Relaxed surfaces of PLiCu2S4 (Pmn21)

Miller indices refer to the conventional cell with roughly a = 7.4 Å, b = 6.4 Å, c = 6.1 Å. A slab's termination, or an adsorbate's site, needn't be the most stable one. Unless it was free, the lattice is the bulk crystal's, which may come from another functional.

A (010) slab (8 Cu, 4 Li, 4 P and 16 S atoms), relaxed in r2SCAN:
32
Lattice="6.0579 0 0 0 7.5754 0 0 0 24.542" pbc="T T F"
S 3.746 2.094 7.013
S 3.746 5.482 7.013
Cu 5.851 1.933 7.663
S 0.972 3.788 7.693
Cu 5.851 5.643 7.663
P 3.071 3.788 7.942
Li 3.136 0 8.177
S 0.673 0 8.344
Li 0.05 3.788 10.022
S 3.634 3.788 9.963
P 0.015 0 10.324
S 4.004 0 10.43
Cu 3.008 1.93 11.129
Cu 3.008 5.645 11.129
S 0.741 1.702 11.242
S 0.741 5.873 11.242
S 3.77 2.086 13.3
S 3.77 5.49 13.3
Cu 6.037 1.858 13.413
Cu 6.037 5.718 13.413
S 0.975 3.788 14.112
P 3.044 3.788 14.218
Li 3.079 0 14.52
S 0.605 0 14.579
S 3.702 3.788 16.198
Li 0.107 3.788 16.365
P 0.042 0 16.6
S 4.001 0 16.849
Cu 2.822 1.855 16.879
Cu 2.822 5.72 16.879
S 0.717 1.694 17.529
S 0.717 5.881 17.529

A (110) slab (12 Cu, 6 Li, 6 P and 24 S atoms), relaxed in r2SCAN:
48
Lattice="6.0579 0 0 0 9.8145 0 0 0 27.6467" pbc="T T F"
S 0.552 9.338 7.052
Li 2.884 8.911 7.386
S 3.815 6.733 7.528
Cu 5.911 7.398 7.916
S 0.681 2.639 8.256
P 0.018 0.728 8.621
S 3.968 0.765 8.649
Cu 2.813 2.63 8.809
S 0.997 6.018 9.198
P 3.073 6.162 9.343
S 3.828 4.286 9.83
Cu 0.04 4.073 9.925
S 0.707 9.808 10.447
Cu 2.977 9.662 10.488
S 3.649 7.472 10.852
Li 0.051 7.438 10.953
S 0.65 3.409 12.015
Li 3.077 3.383 11.991
Cu 6.029 1.234 12.232
S 3.767 1.033 12.304
Cu 3.025 6.735 12.92
S 0.763 6.584 13.161
P 0.024 4.686 13.528
S 4.015 4.813 13.649
S 0.986 0.198 13.998
P 3.053 0.325 14.119
S 3.792 8.242 14.486
Cu 6.054 8.091 14.727
S 0.738 3.978 15.342
Cu 3 3.777 15.415
S 3.679 1.602 15.632
Li 0.048 1.628 15.656
Li 3.08 7.388 16.694
S 0.62 7.353 16.795
S 3.736 5.017 17.2
Cu 6.006 5.164 17.159
Cu 3.069 0.938 17.722
S 0.8 0.725 17.817
P 0.044 8.663 18.303
S 4.026 8.808 18.449
Cu 5.842 2.381 18.838
S 0.939 4.246 18.998
P 3.047 4.283 19.026
S 3.71 2.372 19.391
Cu 2.882 7.427 19.73
S 0.786 8.092 20.118
Li 5.913 5.915 20.261
S 3.581 5.488 20.594

A (120) slab (16 Cu, 8 Li, 8 P and 32 S atoms), relaxed in r2SCAN:
64
Lattice="6.0579 0 0 0 16.3855 0 0 0 26.504" pbc="T T F"
S 3.822 4.101 7.01
S 0.55 6.755 7.325
Cu 5.915 4.646 7.57
Li 2.877 6.204 7.56
S 0.997 2.893 8.273
S 3.767 1.026 8.382
P 3.096 2.95 8.538
Cu 5.884 1.189 9.009
P 0.017 7.446 9.176
S 3.966 7.48 9.234
S 0.683 9.379 9.389
Cu 2.823 9.242 9.901
S 3.759 13.649 9.92
Li 3.134 15.999 10.265
Li 0.053 3.801 10.432
S 3.628 3.802 10.379
S 0.686 16.054 10.402
Cu 5.866 14.003 10.489
Cu 2.983 6.003 10.678
S 0.71 6.193 10.695
S 3.844 10.572 11.32
S 0.997 12.345 11.305
Cu 0.05 10.262 11.407
P 3.07 12.505 11.463
P 0.022 0.439 12.226
Cu 3.022 2.543 12.179
S 4.013 0.494 12.321
S 0.754 2.362 12.383
S 3.766 6.649 12.76
Cu 6.034 6.861 12.76
Li 3.103 9.071 13.121
S 0.649 9.005 13.193
S 3.678 13.259 13.311
Li 0.074 13.193 13.383
Cu 3.005 15.403 13.744
S 0.737 15.616 13.744
S 3.783 3.517 14.121
S 0.984 5.385 14.183
Cu 6.051 3.335 14.325
P 3.051 5.44 14.278
P 0.041 9.759 15.041
Cu 3.079 12.002 15.097
S 4.026 9.919 15.199
S 0.815 11.692 15.184
S 3.739 16.071 15.809
Cu 6.012 16.261 15.826
Cu 2.837 8.261 16.016
S 0.599 2.077 16.125
Li 3.082 2.077 16.072
S 3.715 6.21 16.102
Li 0.105 6.265 16.239
S 0.73 8.616 16.584
Cu 5.852 13.023 16.603
S 3.712 12.885 17.115
S 0.937 14.784 17.27
P 3.046 14.819 17.328
Cu 2.855 4.69 17.495
P 0.067 2.929 17.966
S 0.738 4.852 18.122
S 4.025 2.986 18.231
Cu 2.886 1.233 18.934
Li 5.906 16.061 18.944
S 3.579 15.509 19.179
S 0.793 1.778 19.494

A (230) slab (24 Cu, 12 Li, 12 P and 48 S atoms), relaxed in r2SCAN with the first 48 atoms held:
96
Lattice="6.0579 0 0 0 25.9275 0 0 0 26.7777" pbc="T T F"
Cu 6.014 10.323 10.738
P 6.054 16.829 10.736
S 3.752 23.09 10.75
Cu 6.014 23.327 10.716
Li 3.054 25.47 10.733
S 0.723 18.77 10.752
S 0.613 25.52 10.824
S 3.982 16.894 10.854
S 3.642 13.371 12.307
S 0.953 21.997 12.277
Cu 2.985 2.641 12.393
Li 0.025 13.421 12.398
Cu 2.985 15.565 12.415
S 0.723 15.801 12.382
S 3.752 20.122 12.38
P 3.025 22.062 12.396
Cu 6.014 7.043 12.54
P 6.054 0.545 12.559
S 0.723 2.486 12.575
S 3.752 6.806 12.573
S 0.613 9.237 12.648
Li 3.054 9.187 12.557
Cu 6.014 19.966 12.562
S 3.982 0.611 12.678
S 0.953 5.713 14.1
S 3.642 23.015 14.13
S 3.752 3.838 14.203
P 3.025 5.778 14.219
Cu 2.985 12.285 14.216
Li 0.025 23.064 14.221
Cu 2.985 25.208 14.238
S 0.723 25.445 14.205
Cu 6.014 3.683 14.385
P 6.054 10.189 14.382
S 0.723 12.129 14.398
S 3.752 16.45 14.396
Cu 6.014 16.686 14.363
Li 3.054 18.83 14.38
S 3.982 10.254 14.501
S 0.613 18.88 14.471
S 0.953 15.357 15.923
S 3.642 6.731 15.953
Li 0.025 6.781 16.044
S 0.723 9.161 16.028
S 3.752 13.482 16.026
P 3.025 15.422 16.042
Cu 2.985 21.928 16.039
Cu 2.985 8.924 16.061
S 3.77 3.677 7.062
S 0.512 6.344 7.109
Li 2.836 5.823 7.388
Cu 5.859 4.281 7.555
S 0.946 2.626 8.447
S 3.707 0.762 8.725
P 3.046 2.695 8.705
S 3.927 7.222 8.947
P 6.035 7.219 8.88
S 0.625 9.167 8.861
S 3.751 13.375 8.89
S 0.52 15.973 8.953
Li 2.865 15.547 9.248
Cu 5.825 0.997 9.314
Cu 2.764 9.042 9.344
Cu 5.853 13.91 9.393
S 0.948 12.336 10.41
Li 0.019 3.743 10.506
S 3.59 3.715 10.456
S 0.677 6.152 10.536
Cu 2.95 5.939 10.569
S 3.772 10.501 10.63
P 3.026 12.438 10.554
Cu 2.831 18.691 11.079
Cu 5.86 13.56 15.699
S 0.743 21.75 16.148
S 3.706 0.172 16.241
Cu 5.979 0.385 16.209
P 6.055 19.813 16.224
S 0.561 2.609 16.322
Li 3.048 2.58 16.272
S 3.977 19.915 16.368
Cu 2.824 18.341 17.385
Cu 5.793 23.209 17.433
Cu 2.796 5.326 17.464
Li 5.894 16.704 17.53
S 3.549 16.278 17.825
S 0.898 25.029 17.831
S 0.722 18.876 17.888
S 3.654 23.084 17.917
P 3.006 25.032 17.898
P 0.017 3.629 18.073
S 0.678 5.561 18.052
S 3.975 3.698 18.33
Cu 2.83 2.042 19.223
Li 5.865 0.5 19.389
S 0.741 2.646 19.716
S 3.541 25.907 19.669
